Relaxed structures from a DFT study of Cr on Si's site in SiC (P63mc)

They can include metastable forms and reference structures, such as a clean host or a free molecule. Learned potentials proposed many of the starting structures, and made any amorphous part.

A periodic cell (C48CrSi47, charge -3, net moment 5 μB), relaxed in DD-RSH-CAM:
96
Lattice="0 0 10.0772 9.2335 5.3309 0 0 10.6619 0" pbc="T T T"
Si 1.545 2.669 0.032
Si 4.617 2.673 0.01
Si 0.001 5.319 0.009
Si 3.084 5.327 0.01
Si 6.165 5.336 0.006
Si 1.532 7.994 0.009
Si 4.617 8.005 0.01
Si 7.693 7.999 0.03
Si 0.002 10.659 0.031
Si 3.068 10.668 0.009
Si 6.15 10.657 0.01
Si 7.702 13.323 0.01
C 1.713 2.765 1.825
C 7.52 8.098 1.822
C 0.002 10.46 1.823
C 6.155 5.33 1.887
C 3.092 5.356 1.894
C 1.551 7.967 1.894
C 4.587 7.999 1.894
C 3.078 10.661 1.891
C 6.136 10.686 1.894
C 9.232 10.662 1.89
C 4.646 13.327 1.894
C 7.682 13.3 1.894
Si 3.064 1.797 2.505
Si 1.549 4.419 2.505
Si 4.616 4.442 2.505
Si 3.075 7.108 2.508
Si 6.17 7.127 2.503
Cr 9.229 7.106 2.488
Si 1.513 9.771 2.503
Si 4.61 9.774 2.507
Si 7.681 9.751 2.503
Si 6.154 12.436 2.508
Si 9.231 12.434 2.507
Si 7.719 15.108 2.504
C 3.08 1.779 4.415
C 1.542 4.442 4.415
C 4.615 4.441 4.409
C 3.075 7.109 4.41
C 6.151 7.11 4.412
C 1.535 9.77 4.413
C 4.614 9.772 4.411
C 7.69 9.771 4.413
C 6.156 12.435 4.41
C 9.231 12.437 4.411
C 7.694 15.099 4.413
C 9.231 7.106 4.597
Si 1.516 2.652 5.045
Si 3.075 5.33 5.028
Si 6.163 5.335 5.023
Si 9.231 5.356 5.045
Si 1.538 8.001 5.027
Si 4.619 7.993 5.028
Si 7.715 7.981 5.045
Si 3.07 10.665 5.024
Si 6.159 10.658 5.027
Si 9.232 10.652 5.024
Si 4.615 13.325 5.028
Si 7.693 13.33 5.029
C 0.001 5.33 6.921
C 3.081 5.335 6.919
C 6.154 5.33 6.92
C 1.538 7.991 6.918
C 4.608 7.999 6.92
C 3.077 10.663 6.921
C 6.15 10.663 6.919
C 4.623 13.327 6.919
C 7.694 13.318 6.92
C 1.561 2.678 6.95
C 7.674 8.008 6.95
C 0.001 10.638 6.95
Si 1.536 0.891 7.568
Si 0.001 3.549 7.568
Si 3.092 3.561 7.565
Si 1.541 6.217 7.558
Si 4.62 6.223 7.558
Si 7.698 6.22 7.567
Si -0.001 8.873 7.566
Si 3.072 8.886 7.558
Si 6.145 8.889 7.565
Si 7.693 11.544 7.558
Si 4.616 11.553 7.558
Si 6.161 14.215 7.558
C 3.102 3.568 9.432
C 0.001 8.862 9.432
C 6.137 8.897 9.432
C 0.004 3.559 9.451
C 1.544 6.215 9.452
C 4.621 6.227 9.451
C 7.693 6.218 9.45
C 3.072 8.887 9.451
C 7.693 11.544 9.452
C 1.546 11.551 9.451
C 4.616 11.556 9.452
C 6.165 14.215 9.451

A periodic cell (C48CrSi47, charge -4, net moment 4 μB), relaxed in DD-RSH-CAM:
96
Lattice="0 0 10.0772 9.2335 5.3309 0 0 10.6619 0" pbc="T T T"
Si 1.549 2.671 0.023
Si 4.621 2.676 0.004
Si 0.003 5.321 0.005
Si 3.089 5.329 0.004
Si 6.171 5.34 0.006
Si 1.537 7.993 0.005
Si 4.621 8.006 0.006
Si 7.693 8.002 0.027
Si 0.004 10.658 0.028
Si 3.071 10.67 0.006
Si 6.152 10.662 0.005
Si 7.705 13.326 0.006
C 1.708 2.762 1.821
C 7.527 8.096 1.824
C 0.004 10.467 1.826
C -0.001 5.331 1.889
C 6.157 5.331 1.89
C 3.094 5.354 1.89
C 1.552 7.965 1.891
C 4.588 8.002 1.892
C 3.078 10.661 1.89
C 6.134 10.688 1.891
C 4.646 13.329 1.89
C 7.685 13.3 1.892
Si 3.064 1.797 2.508
Si 1.548 4.419 2.508
Si 4.617 4.443 2.511
Si 3.077 7.107 2.515
Si 6.17 7.127 2.509
Cr 9.232 7.109 2.492
Si 1.516 9.768 2.509
Si 4.609 9.776 2.513
Si 7.679 9.755 2.509
Si 6.154 12.439 2.515
Si 9.232 12.432 2.513
Si 7.719 15.107 2.509
C 3.076 1.779 4.414
C 1.539 4.44 4.414
C 4.614 4.441 4.412
C 3.076 7.107 4.413
C 6.148 7.11 4.415
C 1.533 9.767 4.415
C 4.611 9.774 4.413
C 7.686 9.772 4.415
C 6.154 12.437 4.413
C 9.23 12.433 4.413
C 7.692 15.097 4.415
C 9.225 7.102 4.59
Si 1.512 2.65 5.048
Si 4.612 2.662 5.033
Si 3.073 5.328 5.033
Si 6.162 5.335 5.032
Si 1.537 7.997 5.034
Si 4.617 7.994 5.035
Si 9.231 10.65 5.032
Si 3.066 10.665 5.032
Si 6.156 10.659 5.034
Si 7.693 13.328 5.035
Si 9.23 5.352 5.052
Si 7.711 7.982 5.052
C 1.555 2.674 6.949
C 3.079 5.333 6.92
C 6.152 5.329 6.923
C 1.537 7.986 6.921
C 4.605 7.997 6.923
C 3.071 10.662 6.924
C 6.146 10.665 6.921
C 9.23 10.656 6.924
C 4.62 13.327 6.92
C 7.69 13.317 6.923
C 7.669 8.006 6.952
C 9.229 15.966 6.952
Si 1.532 0.89 7.562
Si 3.09 3.56 7.555
Si 1.54 6.214 7.551
Si 4.62 6.223 7.552
Si 7.698 6.221 7.563
Si 0 8.87 7.558
Si 3.072 8.886 7.552
Si 6.143 8.892 7.558
Si 9.232 8.877 7.562
Si 7.693 11.544 7.551
Si 4.613 11.553 7.551
Si 6.16 14.216 7.552
C 0.006 3.559 9.448
C 3.106 3.57 9.427
C 1.548 6.215 9.449
C 4.628 6.229 9.45
C 7.7 6.222 9.449
C 0.007 8.863 9.431
C 3.077 8.889 9.45
C 6.14 8.902 9.431
C 7.698 11.547 9.449
C 1.547 11.552 9.448
C 4.617 11.56 9.449
C 6.17 14.22 9.45
